Relaxed point defects in AlSiS (R-3m)

Each is one defect in a periodic cell, named by the atoms that it adds and removes. Nearby atoms may have rearranged, and its site needn't be the most stable one. Unless it was free, the lattice is the bulk crystal's, which may come from another functional.

One S vacancy (Al24S23Si24), relaxed in r2SCAN:
71
Lattice="3.706 -4.2794 -11.1145 -11.1181 -6.419 0 11.1181 19.2571 0" pbc="T T T"
S -1.886 -5.289 -9.354
S -0.067 -2.141 -9.356
S 3.706 -2.14 -9.38
S 1.85 1.068 -9.374
S 5.59 1.128 -9.355
S 3.771 4.275 -9.356
S 5.595 7.431 -9.356
S 9.23 7.432 -9.355
S 7.413 10.701 -9.375
S 11.117 10.697 -9.378
S 12.973 13.907 -9.376
Al -3.707 -6.404 -8.416
Al 1.827 -3.204 -8.433
Al -2.014 -3.114 -8.405
Al -0.013 -0.008 -8.416
Al 3.721 0.018 -8.431
Al 1.877 3.213 -8.429
Al 5.714 3.299 -8.403
Al 7.413 6.231 -8.406
Al 3.72 6.41 -8.419
Al 5.568 9.605 -8.432
Al 9.256 9.604 -8.429
Al 11.101 12.857 -8.431
Si -7.407 -6.421 -6
Si -5.533 -3.194 -5.965
Si -1.879 -3.194 -5.967
Si -3.706 -0.03 -5.969
Si -0.002 -0.002 -5.984
Si -1.849 3.205 -5.998
Si 1.853 3.215 -5.998
Si -0.006 6.417 -6
Si 3.707 6.416 -5.988
Si 1.85 9.635 -6.002
Si 5.556 9.626 -6.002
Si 7.411 12.84 -5.984
Si 3.714 2.144 -5.161
Si 7.411 8.548 -5.161
Si 11.11 14.982 -5.162
Si -3.706 -4.289 -5.093
Si -1.846 -1.065 -5.094
Si 1.857 -1.068 -5.136
Si 0.003 2.14 -5.136
Si 1.85 5.352 -5.137
Si 5.551 5.355 -5.094
Si 3.702 8.56 -5.146
Si 5.559 11.764 -5.136
Si 9.264 11.764 -5.137
Al -7.404 -4.277 -2.72
Al -5.566 -1.067 -2.67
Al -1.85 -1.067 -2.671
Al -3.708 2.131 -2.719
Al 0.001 2.143 -2.706
Al -1.849 5.346 -2.707
Al 1.85 5.348 -2.707
Al -0.008 8.564 -2.72
Al 3.705 8.563 -2.72
Al 1.856 11.765 -2.706
Al 5.556 11.763 -2.706
Al 7.412 14.972 -2.67
S -9.259 -5.348 -1.76
S -3.705 4.272 -1.761
S 1.852 7.495 -1.761
S -7.422 -2.146 -1.738
S -3.708 -2.139 -1.719
S -5.566 1.084 -1.736
S -1.855 1.081 -1.736
S 0.001 4.28 -1.741
S -1.842 7.483 -1.737
S 0.009 10.693 -1.737
S 3.706 10.691 -1.741
S 5.549 13.9 -1.737
